Relaxed crystal structures

AlSb (P63mc), relaxed in HSE06:
{"group": "P6_3mc", "cell": {"a": 4.354, "c": 7.154}, "sites": [["Al", "2b", "1/3", "2/3", 0], ["Sb", "2b", "1/3", "2/3", 0.3745]]}

BePo (P63mc), relaxed in HSE06:
{"group": "P6_3mc", "cell": {"a": 4.121, "c": 6.78}, "sites": [["Be", "2b", "1/3", "2/3", 0], ["Po", "2b", "1/3", "2/3", 0.3742]]}

MgPo (P63mc), relaxed in HSE06:
{"group": "P6_3mc", "cell": {"a": 4.722, "c": 7.645}, "sites": [["Mg", "2b", "1/3", "2/3", 0], ["Po", "2b", "1/3", "2/3", 0.3773]]}

AcN (P63mc), relaxed in HSE06:
{"group": "P6_3mc", "cell": {"a": 4.269, "c": 6.262}, "sites": [["Ac", "2b", "1/3", "2/3", 0], ["N", "2b", "1/3", "2/3", 0.4054]]}

BSb (P63mc), relaxed in HSE06:
{"group": "P6_3mc", "cell": {"a": 3.681, "c": 6.067}, "sites": [["B", "2b", "1/3", "2/3", 0], ["Sb", "2b", "1/3", "2/3", 0.3745]]}

TlP (P63mc), relaxed in HSE06:
{"group": "P6_3mc", "cell": {"a": 4.252, "c": 6.982}, "sites": [["Tl", "2b", "1/3", "2/3", 0], ["P", "2b", "1/3", "2/3", 0.3747]]}

HgS (P63mc), relaxed in HSE06:
{"group": "P6_3mc", "cell": {"a": 4.19, "c": 6.832}, "sites": [["Hg", "2b", "1/3", "2/3", 0], ["S", "2b", "1/3", "2/3", 0.3766]]}
